Relaxed structures from a DFT study of CO2 adsorbed on TiN(111), with a full layer of O in the places of the next N, and H on one O in three

They can include metastable forms and reference structures, such as a clean host or a free molecule. Learned potentials proposed many of the starting structures, and made any amorphous part.

A slab (CH4N36O26Ti48), relaxed in r2SCAN+rVV10 with the first 48 atoms held:
115
Lattice="10.3475 0 0 -5.1737 8.9612 0 0 0 27" pbc="T T F"
O 1.725 0 5
O 6.898 0 5
O -0.862 1.494 5
O 4.311 1.494 5
O 1.725 2.987 5
O 6.898 2.987 5
O -0.862 4.481 5
O 4.311 4.481 5
O -3.449 5.974 5
O 1.725 5.974 5
O -0.862 7.468 5
O 4.311 7.468 5
Ti 3.449 0 5.95
Ti 8.623 0 5.95
Ti 0.862 1.494 5.95
Ti 6.036 1.494 5.95
Ti -1.725 2.987 5.95
Ti 3.449 2.987 5.95
Ti 0.862 4.481 5.95
Ti 6.036 4.481 5.95
Ti -1.725 5.974 5.95
Ti 3.449 5.974 5.95
Ti -4.311 7.468 5.95
Ti 0.862 7.468 5.95
N 0 0 7.17
N 5.174 0 7.17
N 2.587 1.494 7.17
N 7.761 1.494 7.17
N 0 2.987 7.17
N 5.174 2.987 7.17
N -2.587 4.481 7.17
N 2.587 4.481 7.17
N 0 5.974 7.17
N 5.174 5.974 7.17
N -2.587 7.468 7.17
N 2.587 7.468 7.17
Ti 1.725 0 8.389
Ti 6.898 0 8.389
Ti -0.862 1.494 8.389
Ti 4.311 1.494 8.389
Ti 1.725 2.987 8.389
Ti 6.898 2.987 8.389
Ti -0.862 4.481 8.389
Ti 4.311 4.481 8.389
Ti -3.449 5.974 8.389
Ti 1.725 5.974 8.389
Ti -0.862 7.468 8.389
Ti 4.311 7.468 8.389
N 0.861 1.497 9.616
N 6.034 1.497 9.616
N -1.72 2.987 9.615
N 3.453 2.988 9.616
N 0.861 4.477 9.613
N 6.034 4.477 9.613
N -1.726 5.978 9.615
N 3.448 5.979 9.616
N -4.308 7.468 9.616
N 0.867 7.468 9.616
N -1.727 8.958 9.614
N 3.447 8.958 9.614
Ti 2.587 1.493 10.838
Ti 7.759 1.494 10.838
Ti 2.586 4.481 10.838
Ti 7.76 4.479 10.836
Ti 0 5.973 10.836
Ti 5.174 5.973 10.839
Ti 0 8.96 10.839
Ti 5.173 8.96 10.838
Ti 0.001 2.989 10.857
Ti 5.176 2.99 10.858
Ti -2.586 7.469 10.857
Ti 2.587 7.47 10.858
N -0.857 1.501 12.068
N 4.316 1.502 12.069
N 1.712 2.987 12.069
N 6.885 2.988 12.071
N -0.855 4.469 12.066
N 4.319 4.47 12.071
N -3.447 5.982 12.066
N 1.729 5.983 12.07
N -0.873 7.47 12.067
N 4.299 7.468 12.071
N 1.73 8.95 12.071
N -3.443 8.951 12.071
Ti 8.544 2.987 13.248
Ti -1.688 5.911 13.232
Ti 3.489 0.071 13.261
Ti 8.662 0.073 13.258
Ti 0.902 1.425 13.256
Ti 6.076 1.423 13.251
Ti 3.368 2.989 13.25
Ti 0.902 4.55 13.255
Ti 6.082 4.552 13.26
Ti 3.491 5.904 13.251
Ti 0.779 7.465 13.253
Ti 5.956 7.47 13.254
O 2.587 1.492 14.27
O 7.759 1.492 14.271
O -2.58 4.482 14.283
O 2.584 4.479 14.271
O -0.009 5.966 14.283
O 5.174 5.971 14.273
O -0.003 8.957 14.273
O 5.17 8.958 14.27
O -0.001 2.983 14.37
O 5.172 2.985 14.384
O -2.589 7.465 14.369
O 2.585 7.465 14.384
H -0.038 3.037 15.333
H 5.162 2.975 15.346
H -2.553 7.393 15.331
H 2.589 7.464 15.346
C -1.294 5.202 16.834
O -0.714 4.199 16.874
O -1.874 6.206 16.872

A slab (CH4N36O26Ti48), relaxed in rev-vdW-DF2 with the first 48 atoms held:
115
Lattice="10.362 0 0 -5.181 8.9737 0 0 0 27.0378" pbc="T T F"
O 1.727 0 5.007
O 6.908 0 5.007
O -0.863 1.496 5.007
O 4.317 1.496 5.007
O 1.727 2.991 5.007
O 6.908 2.991 5.007
O -0.863 4.487 5.007
O 4.317 4.487 5.007
O -3.454 5.982 5.007
O 1.727 5.982 5.007
O -0.863 7.479 5.007
O 4.317 7.479 5.007
Ti 3.454 0 5.958
Ti 8.635 0 5.958
Ti 0.863 1.496 5.958
Ti 6.045 1.496 5.958
Ti -1.727 2.991 5.958
Ti 3.454 2.991 5.958
Ti 0.863 4.487 5.958
Ti 6.045 4.487 5.958
Ti -1.727 5.982 5.958
Ti 3.454 5.982 5.958
Ti -4.317 7.479 5.958
Ti 0.863 7.479 5.958
N 0 0 7.18
N 5.181 0 7.18
N 2.591 1.496 7.18
N 7.772 1.496 7.18
N 0 2.991 7.18
N 5.181 2.991 7.18
N -2.591 4.487 7.18
N 2.591 4.487 7.18
N 0 5.982 7.18
N 5.181 5.982 7.18
N -2.591 7.479 7.18
N 2.591 7.479 7.18
Ti 1.727 0 8.401
Ti 6.908 0 8.401
Ti -0.863 1.496 8.401
Ti 4.317 1.496 8.401
Ti 1.727 2.991 8.401
Ti 6.908 2.991 8.401
Ti -0.863 4.487 8.401
Ti 4.317 4.487 8.401
Ti -3.454 5.982 8.401
Ti 1.727 5.982 8.401
Ti -0.863 7.479 8.401
Ti 4.317 7.479 8.401
N 0.862 1.5 9.629
N 6.042 1.5 9.629
N -1.723 2.992 9.628
N 3.458 2.992 9.63
N 0.862 4.483 9.626
N 6.042 4.483 9.627
N -1.728 5.987 9.629
N 3.453 5.987 9.629
N -4.313 7.479 9.629
N 0.868 7.479 9.629
N -1.729 8.971 9.627
N 3.452 8.971 9.628
Ti 5.181 -0.001 10.854
Ti 2.591 1.495 10.853
Ti 7.771 1.497 10.853
Ti 0.001 2.993 10.871
Ti 5.183 2.994 10.873
Ti 2.589 4.487 10.853
Ti 7.771 4.485 10.851
Ti 0 5.983 10.851
Ti 5.181 5.982 10.853
Ti -2.589 7.48 10.871
Ti 2.591 7.48 10.873
Ti -5.181 8.973 10.852
N -0.858 1.504 12.082
N 4.322 1.504 12.084
N 1.714 2.991 12.084
N 6.895 2.992 12.085
N -0.857 4.475 12.08
N 4.325 4.476 12.085
N -3.452 5.991 12.08
N 1.732 5.992 12.084
N -0.874 7.481 12.081
N 4.305 7.478 12.085
N -3.448 8.963 12.085
N 1.733 8.962 12.085
Ti 3.494 0.07 13.278
Ti 8.675 0.072 13.274
Ti 0.903 1.428 13.272
Ti 6.085 1.425 13.268
Ti 3.373 2.993 13.267
Ti 8.557 2.992 13.265
Ti 0.903 4.556 13.272
Ti 6.09 4.558 13.276
Ti -1.69 5.92 13.25
Ti 3.496 5.913 13.268
Ti 0.781 7.475 13.27
Ti 5.965 7.48 13.271
O 2.591 1.494 14.296
O 7.77 1.494 14.297
O -2.585 4.488 14.307
O 2.587 4.485 14.297
O -0.009 5.975 14.308
O 5.181 5.979 14.299
O -0.002 8.97 14.299
O 5.178 8.971 14.296
O -0.001 2.987 14.397
O 5.179 2.989 14.409
O -2.592 7.476 14.396
O 2.589 7.476 14.409
H -0.034 3.031 15.371
H 5.166 2.978 15.382
H -2.564 7.413 15.368
H 2.596 7.477 15.382
C -1.324 5.199 16.93
O -0.738 4.189 16.966
O -1.909 6.21 16.965

A slab (CH4N36O26Ti48), relaxed in vdW-DF2 with the first 48 atoms held:
115
Lattice="10.6041 0 0 -5.3021 9.1834 0 0 0 27.6696" pbc="T T F"
O 1.768 0 5.124
O 7.069 0 5.124
O -0.883 1.531 5.124
O 4.418 1.531 5.124
O 1.768 3.061 5.124
O 7.069 3.061 5.124
O -0.883 4.592 5.124
O 4.418 4.592 5.124
O -3.535 6.122 5.124
O 1.768 6.122 5.124
O -0.883 7.653 5.124
O 4.418 7.653 5.124
Ti 3.534 0 6.098
Ti 8.837 0 6.098
Ti 0.883 1.531 6.098
Ti 6.186 1.531 6.098
Ti -1.768 3.061 6.098
Ti 3.534 3.061 6.098
Ti 0.883 4.592 6.098
Ti 6.186 4.592 6.098
Ti -1.768 6.122 6.098
Ti 3.534 6.122 6.098
Ti -4.418 7.653 6.098
Ti 0.883 7.653 6.098
N 0 0 7.348
N 5.302 0 7.348
N 2.651 1.531 7.348
N 7.953 1.531 7.348
N 0 3.061 7.348
N 5.302 3.061 7.348
N -2.651 4.592 7.348
N 2.651 4.592 7.348
N 0 6.122 7.348
N 5.302 6.122 7.348
N -2.651 7.653 7.348
N 2.651 7.653 7.348
Ti 1.768 0 8.597
Ti 7.069 0 8.597
Ti -0.883 1.531 8.597
Ti 4.418 1.531 8.597
Ti 1.768 3.061 8.597
Ti 7.069 3.061 8.597
Ti -0.883 4.592 8.597
Ti 4.418 4.592 8.597
Ti -3.535 6.122 8.597
Ti 1.768 6.122 8.597
Ti -0.883 7.653 8.597
Ti 4.418 7.653 8.597
N 0.882 4.587 9.85
N 0.882 1.535 9.852
N 6.184 1.535 9.853
N -1.762 3.062 9.851
N 3.54 3.062 9.853
N 6.183 4.588 9.851
N -1.769 6.127 9.852
N 3.533 6.128 9.853
N -4.413 7.654 9.852
N 0.889 7.654 9.852
N -1.77 9.18 9.851
N 3.532 9.18 9.851
Ti 2.651 1.53 11.098
Ti 7.953 1.532 11.098
Ti 0.002 3.064 11.132
Ti 5.304 3.065 11.133
Ti 2.65 4.592 11.097
Ti 7.953 4.589 11.095
Ti 0.001 6.122 11.095
Ti 5.302 6.121 11.099
Ti -2.649 7.656 11.131
Ti 2.652 7.657 11.132
Ti -5.302 9.182 11.098
Ti 0 9.182 11.099
N -0.879 1.538 12.364
N 4.423 1.537 12.366
N 1.757 3.061 12.365
N 7.059 3.062 12.368
N -0.877 4.582 12.361
N 4.425 4.583 12.367
N -3.533 6.129 12.362
N 1.771 6.13 12.366
N -0.892 7.656 12.363
N 4.408 7.653 12.367
N -3.529 9.175 12.367
N 1.773 9.174 12.367
Ti 3.581 0.083 13.591
Ti 8.884 0.084 13.587
Ti 6.233 1.45 13.58
Ti 0.93 1.453 13.584
Ti 3.442 3.065 13.579
Ti 8.747 3.063 13.579
Ti 0.931 4.672 13.585
Ti 6.24 4.675 13.591
Ti 3.584 6.043 13.58
Ti -1.724 6.051 13.558
Ti 0.789 7.65 13.582
Ti 6.094 7.657 13.585
O 2.652 1.53 14.606
O 7.953 1.53 14.607
O -2.644 4.594 14.617
O 2.648 4.591 14.606
O -0.006 6.115 14.616
O 5.303 6.12 14.608
O -0.002 9.18 14.608
O 5.299 9.182 14.606
O 0.001 3.058 14.713
O 5.301 3.06 14.723
O -2.652 7.652 14.711
O 2.65 7.651 14.723
H -0.02 3.096 15.683
H 5.291 3.05 15.693
H -2.622 7.602 15.681
H 2.656 7.652 15.693
O -0.657 4.37 17.331
C -1.239 5.385 17.303
O -1.823 6.4 17.332
